Relaxed crystal structures

Y2Mn3Ni (P63/mmc), relaxed in r2SCAN:
{"group": "P6_3/mmc", "cell": {"a": 5.403, "c": 8.741}, "sites": [["Y", "4f", "1/3", "2/3", 0.059], ["Ni", "2a", 0, 0, 0], ["Mn", "6h", 0.8379, 0.6758, 0.25]]}

Mn2Ni (Immm), relaxed in r2SCAN:
{"group": "Immm", "cell": {"a": 2.92, "b": 8.79, "c": 3.055}, "sites": [["Ni", "2a", 0, 0, 0], ["Mn", "4g", 0, 0.339, 0]]}

Mn4NiIr (P4/mmm), relaxed in r2SCAN:
{"group": "P4/mmm", "cell": {"a": 3.08, "c": 8.521}, "sites": [["Mn", "2g", 0, 0, 0.324], ["Mn", "2h", 0.5, 0.5, 0.1588], ["Ni", "1a", 0, 0, 0], ["Ir", "1d", 0.5, 0.5, 0.5]]}

Mn3NiSi (P213), relaxed in r2SCAN:
{"group": "P2_13", "cell": {"a": 6.327}, "sites": [["Mn", "12b", 0.1171, 0.2063, 0.4537], ["Ni", "4a", 0.6823, 0.6823, 0.6823], ["Si", "4a", 0.0702, 0.0702, 0.0702]]}

MnNi2 (Immm), relaxed in r2SCAN:
{"group": "Immm", "cell": {"a": 2.574, "b": 7.645, "c": 3.469}, "sites": [["Mn", "2a", 0, 0, 0], ["Ni", "4g", 0, 0.3314, 0]]}

Mn2NiAl3 (P4/mmm), relaxed in r2SCAN:
{"group": "P4/mmm", "cell": {"a": 2.795, "c": 10.056}, "sites": [["Ni", "1a", 0, 0, 0], ["Mn", "2g", 0, 0, 0.3235], ["Al", "2h", 0.5, 0.5, 0.1484], ["Al", "1d", 0.5, 0.5, 0.5]]}

MnNiAs (Pnma), relaxed in r2SCAN:
{"group": "Pnma", "cell": {"a": 6.269, "b": 3.813, "c": 6.956}, "sites": [["Mn", "4c", 0.0216, 0.25, 0.182], ["Ni", "4c", 0.1377, 0.25, 0.5564], ["As", "4c", 0.761, 0.25, 0.6236]]}

MnNiGe (P63/mmc), relaxed in r2SCAN:
{"group": "P6_3/mmc", "cell": {"a": 4.066, "c": 5.476}, "sites": [["Mn", "2a", 0, 0, 0], ["Ni", "2d", "1/3", "2/3", 0.75], ["Ge", "2c", "1/3", "2/3", 0.25]]}
